Relaxed structures: P4/mmm TiAl(001) on P4/nmm BaHCl(001)

5 cells of TiAl(001) on 2 of BaHCl(001), with [2-10] along [110]; the film is strained by −1.5% and −1.5% in the plane and +1.8% along its normal. The learned potential PET-MAD placed the film on the substrate, for up to three pairs of terminations. DFT then relaxed up to 6 Å on each side of the interface, with the rest of the substrate held and the rest of the film rigid, and the same atoms of each slab alone.

The interface (15 Al, 12 Ba, 12 Cl, 12 H and 15 Ti atoms), relaxed in r2SCAN+rVV10:
66
Lattice="4.369 4.369 0 -4.369 4.369 0 0 0 46.08" pbc="T T F"
Cl -2.184 4.371 7.099
Cl 2.185 4.371 7.099
Ba 0.003 2.184 8.137
Ba 0.002 6.553 8.137
H 2.18 2.182 9.631
H -0.001 4.366 9.631
H 2.18 6.551 9.631
H -0.001 8.735 9.631
Ba -2.188 4.371 11.119
Ba 2.181 4.371 11.119
Cl 0 2.185 12.111
Cl 0 6.554 12.111
Cl -2.184 4.369 14.313
Cl 2.185 4.369 14.313
Ba 0 2.185 15.309
Ba 0 6.554 15.309
H 0 0 16.806
H -2.185 2.185 16.806
H 2.185 2.185 16.806
H 0 4.369 16.806
Ba -2.184 4.369 18.303
Ba 2.185 4.369 18.303
Cl 0 2.185 19.299
Cl 0 6.554 19.299
Cl -2.184 4.369 21.501
Cl 2.185 4.369 21.501
Ba 0.001 6.549 22.423
Ba 0 2.18 22.55
H 0.007 4.446 23.993
H -2.101 6.542 23.992
H 2.102 6.553 23.993
H -0.005 8.648 23.992
Ba -2.185 4.361 25.441
Ba 2.187 4.36 25.441
Cl -0.001 2.176 26.113
Cl 0.007 6.517 27.064
Ti 0.004 2.148 28.641
Ti -2.608 3.034 28.947
Ti 3.486 3.906 28.949
Ti 0.892 4.757 28.949
Ti -1.756 5.628 28.951
Al 1.721 3.005 30.862
Al -0.855 3.863 30.862
Al -3.507 4.797 30.863
Al 2.655 5.657 30.862
Al 0.004 6.515 30.889
Ti -2.603 3.01 32.914
Ti 3.508 3.908 32.913
Ti 0.868 4.753 32.913
Ti -1.758 5.65 32.913
Ti 0.004 2.146 32.999
Al 1.751 3.019 34.973
Al -0.87 3.893 34.973
Al -3.492 4.767 34.973
Al 2.625 5.641 34.973
Al 0.004 6.514 34.973
Ti 0.004 2.146 37.048
Ti -2.617 3.02 37.048
Ti 3.499 3.894 37.048
Ti 0.878 4.767 37.048
Ti -1.744 5.641 37.048
Al 1.749 3.021 39.01
Al -0.873 3.895 39.01
Al -3.494 4.769 39.01
Al 2.623 5.642 39.01
Al 0.001 6.516 39.01

The strained slab of P4/mmm TiAl(001) alone (15 Al and 15 Ti atoms), relaxed in r2SCAN+rVV10:
30
Lattice="4.369 4.369 0 -4.369 4.369 0 0 0 24" pbc="T T F"
Ti 0.008 2.127 6.919
Ti -2.613 3.001 6.918
Ti 3.503 3.875 6.918
Ti 0.883 4.748 6.918
Ti -1.74 5.622 6.918
Al 1.756 3.001 8.894
Al -0.866 3.875 8.894
Al -3.487 4.748 8.894
Al 2.63 5.622 8.894
Al 0.008 6.496 8.894
Ti 0.008 2.127 10.975
Ti -2.613 3.001 10.975
Ti 3.504 3.874 10.975
Ti 0.882 4.748 10.975
Ti -1.739 5.622 10.975
Al 1.757 3 13.009
Al -0.865 3.874 13.009
Al -3.486 4.748 13.009
Al 2.63 5.622 13.009
Al 0.009 6.496 13.009
Ti 0.009 2.127 15.085
Ti -2.612 3.001 15.085
Ti 3.505 3.875 15.085
Ti 0.883 4.749 15.085
Ti -1.738 5.622 15.085
Al 1.754 3.002 17.047
Al -0.867 3.876 17.047
Al -3.489 4.75 17.047
Al 2.628 5.624 17.047
Al 0.006 6.497 17.047

The interface (15 Al, 12 Ba, 12 Cl, 12 H and 15 Ti atoms), relaxed in r2SCAN+rVV10:
66
Lattice="4.369 4.369 0 -4.369 4.369 0 0 0 46.08" pbc="T T F"
Cl -2.184 4.371 7.005
Cl 2.185 4.371 7.005
Ba 0.003 2.184 8.042
Ba 0.002 6.553 8.042
H 2.18 2.182 9.537
H -0.001 4.366 9.537
H 2.18 6.551 9.537
H -0.001 8.735 9.537
Ba -2.188 4.371 11.024
Ba 2.181 4.371 11.024
Cl 0 2.185 12.017
Cl 0 6.554 12.017
Cl -2.184 4.369 14.219
Cl 2.185 4.369 14.219
Ba 0 2.185 15.215
Ba 0 6.554 15.215
H 0 0 16.712
H -2.185 2.185 16.712
H 2.185 2.185 16.712
H 0 4.369 16.712
Ba -2.184 4.369 18.209
Ba 2.185 4.369 18.209
Cl 0 2.185 19.204
Cl 0 6.554 19.204
Cl -2.184 4.369 21.407
Cl 2.185 4.369 21.407
Ba 0.001 2.183 22.32
Ba -0.001 6.553 22.469
H 0.001 0.088 23.866
H -2.095 2.182 23.868
H 2.094 2.181 23.867
H 0.001 4.277 23.868
Ba -2.184 4.363 25.327
Ba 2.184 4.37 25.326
Cl -0.005 6.554 25.916
Cl 0.02 2.163 26.568
Al 0.052 2.136 29.044
Al -2.606 3.047 29.122
Al 3.506 3.846 29.124
Al 0.97 4.793 29.121
Al -1.66 5.583 29.123
Ti 1.79 2.986 31.016
Ti -0.801 3.87 31.02
Ti -3.466 4.764 31.019
Ti 2.685 5.65 31.022
Ti 0.051 6.503 31.058
Al 0.052 2.133 33.127
Al -2.568 3.011 33.128
Al 3.543 3.882 33.128
Al 0.929 4.752 33.128
Al -1.698 5.625 33.128
Ti 1.8 3.007 35.172
Ti -0.822 3.88 35.172
Ti -3.443 4.754 35.172
Ti 2.674 5.628 35.172
Ti 0.052 6.502 35.172
Al 0.051 2.135 37.218
Al -2.57 3.009 37.218
Al 3.546 3.882 37.218
Al 0.925 4.756 37.218
Al -1.697 5.63 37.218
Ti 1.796 3.005 39.179
Ti -0.826 3.879 39.179
Ti -3.447 4.753 39.179
Ti 2.669 5.626 39.179
Ti 0.048 6.5 39.179

The strained slab of P4/mmm TiAl(001) alone (15 Al and 15 Ti atoms), relaxed in r2SCAN+rVV10:
30
Lattice="4.369 4.369 0 -4.369 4.369 0 0 0 24" pbc="T T F"
Al 0.057 2.128 6.973
Al -2.564 3.002 6.973
Al 3.553 3.876 6.973
Al 0.931 4.75 6.973
Al -1.69 5.623 6.973
Ti 1.805 3.002 8.9
Ti -0.816 3.876 8.901
Ti -3.438 4.75 8.901
Ti 2.679 5.624 8.901
Ti 0.057 6.497 8.901
Al 0.058 2.128 11.001
Al -2.564 3.002 11.001
Al 3.553 3.876 11.001
Al 0.932 4.75 11.001
Al -1.69 5.623 11.001
Ti 1.806 3.002 13.04
Ti -0.815 3.876 13.04
Ti -3.437 4.749 13.04
Ti 2.68 5.623 13.04
Ti 0.058 6.497 13.04
Al 0.057 2.13 15.086
Al -2.564 3.004 15.086
Al 3.552 3.878 15.086
Al 0.931 4.752 15.086
Al -1.69 5.625 15.086
Ti 1.802 3 17.047
Ti -0.82 3.874 17.047
Ti -3.441 4.748 17.047
Ti 2.676 5.622 17.047
Ti 0.054 6.495 17.047
